Relaxed crystal structures

Li5SbSe4 (Immm), relaxed in r2SCANh:
{"group": "Immm", "cell": {"a": 4.077, "b": 7.498, "c": 13.868}, "sites": [["Li", "2a", 0, 0, 0], ["Li", "8l", 0, 0.2062, 0.3207], ["Sb", "2d", 0.5, 0, 0.5], ["Se", "4h", 0, 0.268, 0.5], ["Se", "4j", 0.5, 0, 0.2877]]}

NaLi2Sb (Fm-3m), relaxed in r2SCANh:
{"group": "Fm-3m", "cell": {"a": 6.796}, "sites": [["Sb", "4a", 0, 0, 0], ["Na", "4b", 0.5, 0.5, 0.5], ["Li", "8c", 0.25, 0.25, 0.25]]}

LiMgSb (F-43m), relaxed in r2SCANh:
{"group": "F-43m", "cell": {"a": 6.602}, "sites": [["Sb", "4a", 0, 0, 0], ["Li", "4b", 0.5, 0.5, 0.5], ["Mg", "4c", 0.25, 0.25, 0.25]]}

Li5SbS (P4/mmm), relaxed in r2SCANh:
{"group": "P4/mmm", "cell": {"a": 4.293, "c": 6.35}, "sites": [["Sb", "1a", 0, 0, 0], ["S", "1d", 0.5, 0.5, 0.5], ["Li", "1c", 0.5, 0.5, 0], ["Li", "4i", 0, 0.5, 0.2861]]}

Li6SbAs (I41/amd), relaxed in r2SCAN:
{"group": "I4_1/amd", "origin": 1, "cell": {"a": 6.315, "c": 12.799}, "sites": [["Sb", "4a", 0, 0, 0], ["As", "4b", 0, 0, 0.5], ["Li", "16f", 0.2764, 0.25, 0.125], ["Li", "8e", 0, 0, 0.233]]}

Li6SbAs (I41/amd), relaxed in r2SCANh:
{"group": "I4_1/amd", "origin": 1, "cell": {"a": 6.304, "c": 12.78}, "sites": [["Sb", "4a", 0, 0, 0], ["As", "4b", 0, 0, 0.5], ["Li", "16f", 0.2764, 0.25, 0.125], ["Li", "8e", 0, 0, 0.233]]}

Li15Sb2As3 (C2/m), relaxed in r2SCANh:
{"group": "I2/m", "cell": {"a": 10.011, "b": 6.259, "c": 9.924, "beta": 90.4}, "sites": [["As", "2a", 0, 0, 0], ["As", "4i", 0.2022, 0, 0.6064], ["Sb", "4i", 0.4012, 0, 0.2013], ["Li", "2b", 0, 0.5, 0], ["Li", "4i", 0.6797, 0, 0.1082], ["Li", "4i", 0.8932, 0, 0.7227], ["Li", "8j", 0.2014, 0.253, 0.0837], ["Li", "8j", 0.1073, 0.2364, 0.8059], ["Li", "4h", 0.5, 0.2791, 0]]}

Li7SiSb (P3m1), relaxed in r2SCANh:
{"group": "P3m1", "cell": {"a": 4.542, "c": 8.131}, "sites": [["Si", "1c", "2/3", "1/3", 0.228], ["Sb", "1b", "1/3", "2/3", 0.7492], ["Li", "1a", 0, 0, 0.0066], ["Li", "1b", "1/3", "2/3", 0.1027], ["Li", "1a", 0, 0, 0.299], ["Li", "1b", "1/3", "2/3", 0.3969], ["Li", "1c", "2/3", "1/3", 0.5518], ["Li", "1a", 0, 0, 0.6697], ["Li", "1c", "2/3", "1/3", 0.8984]]}

LiBeSb (P63mc), relaxed in r2SCANh:
{"group": "P6_3mc", "cell": {"a": 4.157, "c": 6.749}, "sites": [["Sb", "2b", "1/3", "2/3", 0], ["Be", "2b", "1/3", "2/3", 0.3837], ["Li", "2a", 0, 0, 0.2348]]}

Li15Sb2As3 (Cmcm), relaxed in r2SCANh:
{"group": "Cmcm", "cell": {"a": 22.364, "b": 7.782, "c": 7.996}, "sites": [["As", "4c", 0, 0.3365, 0.25], ["As", "8g", 0.2, 0.3327, 0.25], ["Sb", "8g", 0.3988, 0.3322, 0.25], ["Li", "4c", 0, 0.0144, 0.25], ["Li", "8g", 0.2045, 0.0056, 0.25], ["Li", "8g", 0.3998, 0.9888, 0.25], ["Li", "8f", 0, 0.3386, 0.581], ["Li", "16h", 0.2013, 0.3347, 0.582], ["Li", "16h", 0.3986, 0.328, 0.5911]]}

Li15Sb2As3 (P63/mmc), relaxed in r2SCANh:
{"group": "P6_3/mmc", "cell": {"a": 4.488, "c": 39.963}, "sites": [["As", "2c", "1/3", "2/3", 0.25], ["Sb", "4f", "1/3", "2/3", 0.6492], ["As", "4f", "1/3", "2/3", 0.4511], ["Li", "2b", 0, 0, 0.25], ["Li", "4e", 0, 0, 0.3507], ["Li", "4e", 0, 0, 0.451], ["Li", "4f", "1/3", "2/3", 0.3161], ["Li", "4f", "1/3", "2/3", 0.7184], ["Li", "4f", "1/3", "2/3", 0.5798], ["Li", "4f", "1/3", "2/3", 0.3853], ["Li", "4f", "1/3", "2/3", 0.5157]]}
